Relaxed structures: amorphous Zr58Hf42 oxynitride with 42% N

A learned potential made each cell by melting and quenching, and DFT then relaxed it at 0 K.

A cell of the glass, with its volume free (Hf16N26O37Zr22), relaxed in r2SCAN+rVV10:
101
Lattice="10.9249 0 0 0 10.9249 0 0 0 10.9249" pbc="T T T"
Zr 6.413 10.189 0.014
N 8.037 0.832 0.085
O 2.801 3.134 0.114
Zr 1.49 9.694 0.36
Hf 3.904 1.484 0.703
Zr 7.653 6.001 0.7
O 5.213 3.16 0.775
O 0.674 7.887 0.888
O 3.103 8.322 1.015
Zr 7.126 2.514 1.142
O 5.668 8.594 1.1
Zr 10.061 1.205 1.224
O 1.805 5.47 1.159
O 4.683 6.028 1.244
Zr 3.636 4.351 1.6
N 9.836 5.724 1.721
O 3.011 10.809 1.701
N 0.504 10.724 1.874
N 5.793 0.264 2.048
O 9.115 2.931 2.014
O 0.829 2.386 2.101
O 8.76 8.726 2.186
Hf 1.769 7.11 2.507
Hf 4.364 9.472 2.518
O 3.595 2.272 2.638
Zr 10.808 4.111 2.609
O 7.206 6.348 2.657
N 8.98 0.475 2.825
N 6.664 3.011 3.242
Hf 9.231 7.069 3.166
Hf 1.983 0.952 3.32
Hf 5.146 6.742 3.264
Zr 7.419 10.056 3.289
Zr 10.43 9.889 3.435
O 0.17 7.86 3.484
O 3.965 4.889 3.557
O 1.243 5.352 3.629
N 3.297 7.962 3.642
Zr 5.332 1.415 3.795
N 5.973 8.633 3.801
Zr 8.531 2.198 4.073
O 10.053 3.686 4.404
N 3.753 0.043 4.454
O 1.23 10.256 4.459
N 8.728 9.079 4.733
N 7.132 0.637 4.944
N 1.886 2.273 5.024
Zr 6.086 4.18 5.007
O 8.774 6.263 5.045
Zr 2.172 4.432 5.133
N 5.742 6.23 5.118
O 10.061 0.966 5.179
Zr 7.206 7.643 5.349
Hf 2.87 9.23 5.461
N 4.978 2.551 5.645
N 7.768 3.348 5.823
O 3.145 5.829 6.208
Hf 9.008 10.507 6.199
Hf 3.384 1.363 6.27
Zr 9.437 4.689 6.288
N 0.693 4.793 6.513
Zr 0.447 1.92 6.62
O 4.533 8.701 6.596
O 1.554 7.995 6.654
Hf 6.673 1.773 6.863
Zr 4.73 6.653 7.135
N 2.332 10.559 7.08
O 5.571 4.758 7.295
N 6.912 7.692 7.361
O 9.686 8.84 7.391
O 5.009 0.482 7.474
O 9.906 2.966 7.49
O 10.538 0.227 7.61
N 7.734 0.157 7.653
Zr 1.662 6.239 7.716
N 2.157 2.24 7.87
Hf 6.225 9.558 7.895
Zr 0.745 9.368 8.031
N 8.603 5.348 8.164
O 7.357 2.786 8.57
Zr 8.677 7.585 8.624
Zr 6.76 4.742 8.846
N 3.495 6.508 8.866
O 0.249 7.162 8.942
Zr 3.541 10.681 8.88
Hf 9.077 0.02 9.353
Hf 9.313 3.422 9.386
O 2.279 9.155 9.41
N 4.988 9.211 9.469
N 7.744 9.287 9.556
Hf 1.415 2.563 9.721
O 0.25 4.406 9.836
O 10.753 9.886 9.961
N 10.412 1.815 10.061
O 6.31 6.435 10.053
O 5.069 0.726 10.227
O 2.339 0.709 10.327
O 9.077 6.901 10.515
Hf 4.418 7.456 10.489
N 7.811 4.135 10.833
Hf 0.059 6.245 10.85

A cell of the glass, with its volume free (Hf16N26O35Zr21), relaxed in r2SCAN+rVV10:
98
Lattice="10.859 0 0 0 10.859 0 0 0 10.859" pbc="T T T"
Zr 2.594 8.874 0.023
O 10.23 1.385 0.229
Zr 3.405 3.186 0.512
O 0.989 7.415 0.483
Zr 7.189 8.396 0.581
O 8.974 9.615 0.581
Hf 5.337 0.447 0.823
Hf 8.376 0.722 0.826
O 1.914 1.75 0.792
Hf 5.126 5.794 0.773
O 1.147 10.177 0.84
N 3.848 7.394 0.94
Hf 10.066 6.288 0.975
Hf 8.029 3.844 1.059
Zr 0.289 3.236 1.17
N 3.753 10.085 1.381
Hf 2.191 6.429 1.828
N 3.522 4.76 1.97
Zr 10.437 9.511 2.009
O 6.207 4.121 2.144
O 6.31 6.889 2.079
O 6.273 9.452 2.149
N 6.678 1.219 2.191
O 9.258 2.589 2.166
N 0.625 5.053 2.249
O 3.931 1.964 2.329
Zr 2.317 0.45 2.398
N 8.727 5.414 2.377
O 10.115 7.647 2.626
Hf 4.321 8.599 2.762
N 8.969 10.85 2.836
O 1.156 2.414 3.155
N 2.423 7.811 3.226
Zr 5.666 2.442 3.511
Hf 7.03 5.464 3.549
N 0.641 10.676 3.475
Hf 2.456 3.905 3.615
Zr 7.186 10.293 3.739
Zr 10.061 1.513 3.845
Hf 10.235 5.71 3.948
O 3.336 10.175 4.064
O 5.568 8.812 4.518
Zr 1.532 9.074 4.627
O 4.028 3.378 4.682
O 5.99 0.756 4.837
O 10.007 3.864 4.751
O 1.61 5.193 4.817
O 5.544 6.161 4.819
N 6.795 3.659 4.895
O 0.201 7.29 5.096
O 8.087 8.94 5.134
N 8.409 6.064 5.16
N 8.996 1.545 5.635
Zr 6.71 7.465 5.877
Zr 4.363 9.76 5.998
Zr 8.489 4.09 6.089
Zr 5.101 4.508 6.225
N 2.684 8.318 6.198
N 0.089 9.822 6.223
Zr 9.745 8.206 6.389
Hf 1.73 6.387 6.482
Zr 7.037 1.292 6.621
O 2.837 10.816 6.918
Hf 9.97 0.524 7.217
N 3.531 5.594 7.162
N 5.384 8.348 7.214
N 5.508 0.092 7.494
N 6.302 5.632 7.583
O 7.366 2.944 7.724
N 4.606 2.998 7.678
O 1.094 4.818 7.694
O 0.437 7.553 7.68
O 8.087 7.869 7.695
N 8.181 10.736 7.694
Hf 1.678 9.297 7.812
O 9.155 5.03 7.931
Zr 3.903 1.085 8.357
O 2.142 2.116 8.446
Hf 4.646 6.913 8.434
O 10.415 2.103 8.467
Hf 2.879 4.064 8.486
Zr 6.72 9.576 8.505
O 0.181 10.379 8.795
Zr 10.627 4.01 8.982
Zr 7.77 6.23 8.966
O 2.922 7.999 9.026
Hf 6.028 3.328 9.317
O 2.669 10.533 9.516
Zr 0.965 1.023 9.858
N 6.116 7.473 9.889
N 4.285 4.684 9.983
N 4.71 1.896 10.273
N 1.508 3.793 10.309
O 6.9 4.889 10.467
N 6.684 10.298 10.504
O 7.473 2.327 10.615
O 8.701 7.149 10.641
N 9.747 4.439 10.851

A cell of the glass, with its volume free (Hf15N26O35Zr22), relaxed in r2SCAN+rVV10:
98
Lattice="10.7776 0 0 0 10.7776 0 0 0 10.7776" pbc="T T T"
Zr 6.786 2.87 0.037
O 2.205 2.961 0.026
Zr 2 7.528 0.043
Zr 5.25 5.748 0.119
N 4.109 7.695 0.208
O 8.441 1.7 0.379
O 2.803 10.751 0.371
Zr 10.208 9.448 0.491
N 1.705 5.607 0.593
Zr 7.345 8.479 0.58
Hf 4.735 10.629 0.989
N 0.23 0.596 1.078
N 9.064 7.348 1.267
Zr 8.179 5.314 1.514
O 6.493 6.736 1.479
O 1.115 8.788 1.516
N 10.197 4.211 1.567
Zr 3.311 3.647 1.708
N 7.087 3.617 1.901
O 6.024 9.218 1.897
Zr 9.793 2.067 1.962
N 4.344 5.44 2.065
N 8.735 9.772 2.208
O 5.809 0.909 2.414
Hf 4.511 7.667 2.36
Zr 1.673 10.744 2.437
Hf 0.878 5.582 2.485
O 3.681 9.751 2.587
N 3.112 1.736 2.783
Zr 9.434 8.049 3.213
N 2.16 4.346 3.335
O 2.566 7.167 3.262
O 8.414 1.678 3.361
Zr 7.337 10.681 3.366
N 0.423 1.396 3.626
O 8.139 5.45 3.787
Zr 7.121 3.338 3.976
O 0.291 9.409 3.977
Zr 4.433 0.623 4.077
N -0.001 6.629 4.057
N 5.271 7.259 4.214
Zr 3.753 5.591 4.401
Zr 1.872 2.709 4.606
O 5.873 9.892 4.703
O 8.136 7.998 4.787
N 5.651 4.608 4.933
Hf 1.435 7.92 5.006
O 3.06 9.843 5.049
N 6.145 1.814 5.072
Hf 6.818 6.275 5.119
Zr 10.489 0.257 5.199
O 8.444 10.629 5.303
N 3.491 1.628 5.583
O 8.36 3.353 5.636
Zr 9.98 5.416 5.661
Hf 4.604 8.606 5.674
N 0.346 3.871 5.887
N 3.174 7.121 5.891
O 1.118 1.359 6.097
Hf 4.767 3.107 6.14
N 3.134 4.348 6.08
O 0.931 9.604 6.535
Zr 7.828 1.668 6.571
Zr 7.776 9.003 6.58
N 0.548 6.791 6.701
O 8.087 5.77 6.788
O 6.146 7.767 6.811
Hf 2.649 0.181 6.85
N 9.682 1.208 7.259
Hf 2.397 5.926 7.38
O 6.984 10.565 7.497
Hf 0.517 2.635 7.557
N 4.28 9.897 7.648
O 8.994 8.162 7.886
O 4.972 2.565 8.068
Zr 0.378 8.342 8.134
N 2.376 1.653 8.374
O 1.583 4.325 8.577
Hf 5.529 0.53 8.658
O 7.384 1.878 8.711
N 2.401 7.745 8.715
O 4.078 5.492 8.824
Zr 8.129 6.159 8.767
Zr 4.559 8.168 8.974
Hf 3.426 3.47 9.129
O 9.88 5.441 9.238
Hf 9.164 0.93 9.315
O 0.184 10.381 9.343
N 10.583 2.433 9.595
O 6.546 7.339 9.604
O 5.549 9.752 10.025
O 0.071 7.894 10.064
Hf 1.445 1.077 10.156
O 8.461 9.846 10.187
N 7.294 4.86 10.275
Hf 0.323 4.332 10.351
O 5.285 1.388 10.512
O 4.673 3.764 10.757

A cell of the glass, with its volume free (Hf16N26O37Zr22), relaxed in r2SCAN+rVV10:
101
Lattice="10.9015 0 0 0 10.9015 0 0 0 10.9015" pbc="T T T"
O 1.178 1.015 0.05
Hf 7.979 1.433 0.156
O 9.348 3.009 0.193
O 1.532 6.7 0.2
O 7.7 8.047 0.449
Hf 2.953 0.085 0.489
Hf 7.973 4.573 0.502
O 3.664 4.712 0.534
N 9.57 0.318 0.832
O 5.087 7.787 1.011
Zr 4.779 2.966 1.309
O 6.094 4.793 1.349
Hf 0.077 2.089 1.372
O 6.63 1.943 1.588
Hf 1.935 5.149 1.62
Zr 0.726 8.115 1.59
O 6.552 9.951 1.57
Zr 8.719 9.382 1.67
N 2.347 9.376 1.774
N 3.885 1.059 2.269
O 8.627 5.098 2.422
N 1.064 3.555 2.612
N 0.48 6.258 2.695
Zr 5.783 0.454 2.901
Hf 5.676 8.198 2.859
O 10.208 8.878 2.913
O 9.626 2.46 3.015
O 3.79 3.591 3.011
N 0.985 0.804 3.08
O 3.088 6.049 3.12
N 7.64 7.859 3.176
Hf 10.331 4.519 3.511
O 8.365 10.631 3.463
Zr 2.68 10.138 3.607
Hf 2.324 2.282 3.796
N 4.853 9.731 3.923
Zr 7.43 5.793 4.018
O 5.496 6.557 4.02
Zr 10.034 0.787 4.062
Zr 1.642 6.778 4.427
Zr 4.304 4.92 4.495
O 6.132 1.285 4.678
O 6.192 4.132 4.703
Zr 8.62 8.79 4.73
N 1.686 8.775 4.814
O 8.761 4.293 4.893
O 3.181 0.772 5.06
O 0.812 2.474 5.41
N 0.191 5.488 5.365
O 3.184 3.367 5.546
O 10.098 10.063 5.59
Zr 7.338 2.574 5.742
N 8.171 6.918 5.731
O 9.161 1.619 5.87
N 2.97 5.895 5.861
Zr 5.332 10.46 5.965
N 7.251 9.585 6.078
Zr 1.557 4.466 6.626
Zr 9.36 5.35 6.595
Zr 0.836 9.477 6.588
Hf 3.052 1.744 6.872
N 4.727 8.599 6.885
Hf 6.625 7.795 7.024
O 1.372 0.383 7.106
O 5.662 5.934 7.097
Hf 10.788 1.924 7.206
O 7.656 4.079 7.178
N 6.722 1.247 7.306
Zr 3.764 6.627 7.601
N 4.197 0.278 7.661
N 10.329 3.851 7.693
O 2.192 8.143 7.666
Zr 8.038 10.699 7.835
O 4.56 2.966 8.043
N 1.756 2.779 8.11
O 10.59 9.058 8.274
O 10.115 6.46 8.406
Hf 6.203 4.36 8.459
N 1.794 5.542 8.532
O 9.791 0.765 8.612
Hf 3.624 9.471 8.645
N 7.446 8.611 8.703
Hf 5.375 1.233 9.131
O 4.372 5.197 9.131
Zr 1.003 7.626 9.293
O 4.689 7.772 9.41
Hf 2.986 3.668 9.548
Zr 0.01 4.652 9.455
N 7.129 0.114 9.777
Zr 8.73 7.352 9.782
N 7.02 5.741 9.857
N 1.883 9.565 9.858
O 6.797 2.989 9.986
Zr 10.862 10.444 10.027
N 4.557 10.419 10.224
Hf 6.179 9.172 10.447
N 3.946 2.122 10.559
O 9.576 5.611 10.747
O 1.24 3.784 10.88
Zr 5.136 6.103 10.859
N 10.279 8.546 10.882

A cell of the glass, with its volume free (Hf16N26O35Zr21), relaxed in r2SCAN+rVV10:
98
Lattice="10.8282 0 0 0 10.8282 0 0 0 10.8282" pbc="T T T"
Zr 3.71 4.521 0.036
N 5.589 5.347 0.188
O 9.322 8.6 0.238
O 1.066 3.856 0.355
O 1.228 9.814 0.523
N 4.863 0.983 0.564
N 3.119 6.444 0.602
O 2.139 1.466 0.747
N 10.341 1.369 1.035
Zr 7.25 4.644 1.073
Hf 8.327 1.624 1.155
Hf 5.075 7.15 1.155
Hf 2.238 8.138 1.387
Zr 7.58 9.486 1.433
Zr 9.861 7.028 1.601
O 3.387 3.526 1.723
Hf 0.992 0.348 2.192
Hf 3.798 1.627 2.208
Zr 1.311 3.652 2.412
N 7.578 3.143 2.48
O 8.287 5.853 2.451
N 6.041 8.606 2.535
O 3.062 10.278 2.471
O 10.762 5.299 2.627
N 7.696 0.338 2.66
O 0.701 7.721 2.722
N 8.755 8.305 2.838
O 5.584 5.882 2.864
O 3.545 7.602 2.874
N 2.022 1.872 3.434
O 10.468 2.869 3.455
Zr 9.058 4.303 3.746
N 10.589 10.7 3.66
O 4.768 2.354 3.779
Hf 7.15 7.145 3.776
Zr 4.62 9.215 3.8
Zr 6.794 1.672 3.902
N 2.377 4.772 3.888
Hf 4.162 5.998 4.344
Hf 0.964 6.291 4.28
Zr 9.541 9.201 4.534
O 5.623 10.709 4.756
O 8.438 2.631 4.92
O 7.5 5.249 4.891
Zr 10.294 1.386 4.952
Zr 2.93 2.978 4.996
N 5.325 7.603 5
O 2.571 7.128 5.308
N 10.364 5.249 5.374
O 0.083 7.914 5.49
N 8.086 7.903 5.518
O 6.261 2.045 5.903
O 4.853 4.676 5.853
O 8.909 10.824 5.885
N 0.909 2.245 6.183
Hf 7.045 3.82 6.249
O 0.755 10.373 6.206
O 3.395 10.092 6.306
Hf 1.849 8.719 6.418
O 2.278 4.366 6.603
Zr 5.319 0.448 6.727
Zr 9.382 6.829 6.714
N 3.746 2.061 6.792
Zr 6.273 7.526 6.831
Hf 0.261 4.098 6.929
Zr 2.069 0.805 7.134
O 8.884 3.694 7.163
N 6.613 9.391 7.621
Hf 3.971 3.99 7.711
Zr 8.482 10.47 7.827
N 7.717 6.2 7.922
O 6.993 1.06 8.112
O 6.31 3.848 8.121
O 10.734 5.84 8.058
N 4.716 7.49 8.287
N 9.397 8.498 8.294
N 1.646 8.59 8.421
O 4.567 0.125 8.835
Hf 8.287 4.292 8.98
O 10.118 0.216 9.104
O 1.877 0.908 9.113
O 10.495 3.511 9.067
N 2.554 5.145 9.097
Zr 3.005 7.247 9.299
Hf 5.45 9.092 9.345
O 4.301 3.017 9.492
Zr 8.18 7.368 9.637
Hf 0.025 9.196 9.625
Zr 6.008 1.778 9.78
Hf 0.571 5.326 9.894
Zr 0.472 1.952 10.232
Zr 3.255 0.039 10.504
N 7.587 3.04 10.504
N 8.991 5.654 10.599
O 7.465 0.227 10.723
N 6.609 8.141 10.74
N 3.803 8.806 10.729
O 0.666 7.204 10.787

A cell of the glass, with its volume free (Hf16N26O37Zr22), relaxed in r2SCAN+rVV10:
101
Lattice="10.9267 0 0 0 10.9267 0 0 0 10.9267" pbc="T T T"
Zr 6.429 7.485 0.046
O 1.776 5.595 0.312
Zr 3.534 9.566 0.442
O 1.703 2.649 0.508
O 4.701 0.601 0.64
N 10.055 1.036 0.574
O 4.503 3.247 0.734
Zr 3.805 5.131 0.82
Hf 0.848 7.371 0.766
O 7.949 3.134 1.009
O 10.36 8.871 1.142
N 2 10.874 1.086
N 7.451 0.105 1.182
O 5.379 8.956 1.201
Hf 8.864 4.925 1.454
Zr 6.403 1.98 1.556
Zr 0.804 4.059 1.706
Hf 3.044 1.689 1.919
O 2.497 8.188 1.93
N 10.49 6.171 1.984
N 7.597 7.661 2.059
N 5.092 5.934 2.279
O 10.047 3.318 2.523
Zr 9.509 1.248 2.628
O 2.415 5.354 2.63
Zr 6.849 9.594 2.638
O 4.877 2.213 2.918
Zr 9.532 7.819 2.893
Hf 1.654 9.957 2.943
O 7.748 4.672 3.132
N 1.805 2.865 3.159
Zr 3.595 6.869 3.403
N 2.984 0.413 3.641
N 7.732 1.764 3.553
Zr 6.675 6.332 3.578
O 0.308 8.554 3.747
N 0.149 0.327 3.757
N 8.59 9.896 3.863
O 5.473 8.002 4.016
O 5.819 10.63 4.204
O 8.724 7.041 4.615
O 2.855 8.529 4.628
Hf 4.678 1.415 4.709
Hf 2.018 4.327 4.651
Hf 7.734 3.382 4.829
Zr 1.486 1.368 4.977
N 3.52 5.72 5.181
O 6.439 5.056 5.272
O 0.848 5.886 5.275
Zr 10.424 9.671 5.317
Zr 7.626 0.124 5.404
O 3.457 2.922 5.407
Hf 4.683 9.211 5.433
O 9.204 4.443 5.715
N 6.13 2.401 5.865
N 0.865 3.079 5.865
O 3.82 0.091 6.087
Zr 9.879 6.379 6.141
Zr 4.875 4.235 6.239
Hf 2.205 7.193 6.203
O 0.468 0.183 6.459
N 8.65 1.791 6.508
N 0.268 8.084 6.563
O 6.304 9.666 6.582
N 8.863 9.877 6.722
O 4.314 7.772 6.771
Hf 10.204 3.209 7.041
N 8.722 6.95 7.782
O 2.467 9.114 7.792
Hf 9.823 0.367 7.882
Zr 6.883 2.341 7.934
O 10.662 5.03 7.905
Zr 7.465 8.516 7.942
N 5.317 3.688 8.135
Zr 3.633 10.782 8.12
N 2.203 6.484 8.178
O 5.448 0.872 8.443
O 8.333 3.744 8.647
Zr 0.698 8.405 8.589
N 10.721 2.095 8.827
O 6.047 7.274 8.812
Zr 3.968 7.613 8.797
O 8.206 0.686 9.219
N 2.78 1.253 9.214
Zr 1.352 5.02 9.283
Hf 9.11 5.588 9.267
N 10.762 10.154 9.413
N 4.59 9.545 9.555
Hf 4.355 2.608 9.657
O 3.139 4.212 9.664
O 10.833 6.892 9.872
N 7.563 9.1 10.002
Hf 6.252 10.842 10.21
Hf 1.013 1.031 10.303
O 6.403 2.095 10.278
Zr 9.102 2.511 10.304
O 2.15 8.359 10.284
O 4.468 6.682 10.643
N 10.162 4.297 10.746
O 7.821 5.917 10.836
Hf 9.264 10.12 10.887
